Relaxed structures from a DFT study of gaseous InF3(thf); name: trifluoro(tetrahydrofuran)indium

They can include metastable forms and fragments. An ion may have rearranged or come apart. Learned potentials proposed many of the starting structures.

The neutral form of InF3(thf) (4 C, 3 F, 8 H, 1 In and 1 O atoms, singlet), relaxed in ωB97X-D3(BJ):
17
pbc="F F F"
In 0.99 2.145 -1.186
F -0.096 3.068 -2.503
F 1.118 2.934 0.594
F 2.515 1.101 -1.814
C 0.254 -1.587 0.566
C -0.998 -0.96 1.186
C -0.935 0.483 0.699
O -0.201 0.418 -0.565
C 0.295 -0.934 -0.805
H 1.153 -1.317 1.143
H 0.203 -2.683 0.502
H -1.014 -1.017 2.284
H -1.904 -1.458 0.806
H -1.916 0.93 0.488
H -0.37 1.142 1.374
H 1.296 -0.846 -1.249
H -0.39 -1.418 -1.519

The cation of InF3(thf) (4 C, 3 F, 8 H, 1 In and 1 O atoms, charge +1, doublet), relaxed in ωB97X-D3(BJ):
17
pbc="F F F"
In 0.502 2.006 -1.372
F 0.719 1.347 -3.139
F 0.101 3.408 -0.166
F 2.759 1.77 -1.122
C -0.467 -1.922 0.403
C -1.254 -0.977 1.334
C -0.542 0.353 1.176
O -0.127 0.327 -0.253
C 0.038 -1.018 -0.669
H 0.373 -2.4 0.941
H -1.088 -2.734 -0.005
H -1.25 -1.309 2.381
H -2.3 -0.889 1.005
H -1.159 1.25 1.309
H 0.379 0.431 1.773
H 3.303 1.5 -1.843
H 0.015 -1.144 -1.754

The anion of InF3(thf) (4 C, 3 F, 8 H, 1 In and 1 O atoms, charge -1, doublet), relaxed in ωB97X-D3(BJ):
17
pbc="F F F"
In 1.762 2.656 -0.791
F 1.61 2.723 1.225
F -0.075 2.071 -1.406
F 2.954 1.074 -1.202
C 0.539 -1.065 0.017
C -0.153 -0.279 1.157
C -1.591 -0.101 0.644
O -1.801 -1.161 -0.292
C -0.577 -1.234 -1.025
H 1.406 -0.531 -0.4
H 0.885 -2.048 0.376
H 0.33 0.689 1.355
H -0.144 -0.861 2.093
H -2.361 -0.19 1.426
H -1.693 0.872 0.132
H -0.534 -0.413 -1.762
H -0.558 -2.202 -1.55

The neutral form of InF2(thf) (4 C, 2 F, 8 H, 1 In and 1 O atoms, doublet), relaxed in ωB97X-D3(BJ):
16
pbc="F F F"
In 2.259 -1.181 -1.352
F 3.052 -0.699 0.403
F 2.061 0.405 -2.529
C -0.905 0.239 1.27
C -0.743 1.169 0.063
C -0.649 0.179 -1.085
O 0.143 -0.91 -0.536
C -0.023 -0.96 0.915
H -1.958 -0.07 1.372
H -0.597 0.704 2.217
H -1.579 1.873 -0.056
H 0.193 1.746 0.132
H -1.636 -0.225 -1.367
H -0.122 0.554 -1.971
H 0.982 -0.896 1.356
H -0.479 -1.928 1.169

The cation of InF2(thf) (4 C, 2 F, 8 H, 1 In and 1 O atoms, charge +1, singlet), relaxed in ωB97X-D3(BJ):
16
pbc="F F F"
In 2.715 -0.787 -0.257
F 3.323 0.15 -1.777
F 2.998 -1.973 1.183
C -1.545 -0.212 0.565
C -1.27 1.023 -0.299
C 0 0.652 -1.043
O 0.724 -0.212 -0.071
C -0.164 -0.603 1.057
H -1.987 -1.023 -0.035
H -2.222 -0.002 1.405
H -2.09 1.245 -0.997
H -1.106 1.913 0.328
H -0.185 0.04 -1.937
H 0.662 1.492 -1.29
H 0.161 -0.026 1.934
H -0.014 -1.677 1.233

The anion of InF2(thf) (4 C, 2 F, 8 H, 1 In and 1 O atoms, charge -1, singlet), relaxed in ωB97X-D3(BJ):
16
pbc="F F F"
In -0.356 -3.832 -0.232
F 0.941 -2.98 1.16
F -0.948 -1.994 -1.026
C 0.749 0.273 0.756
C -0.757 0.623 0.779
C -1.012 1.234 -0.611
O 0.266 1.633 -1.108
C 1.152 0.591 -0.687
H 0.933 -0.782 1.007
H 1.308 0.915 1.457
H -0.99 1.341 1.583
H -1.37 -0.279 0.919
H -1.447 0.467 -1.277
H -1.659 2.127 -0.599
H 1.007 -0.3 -1.323
H 2.183 0.964 -0.798
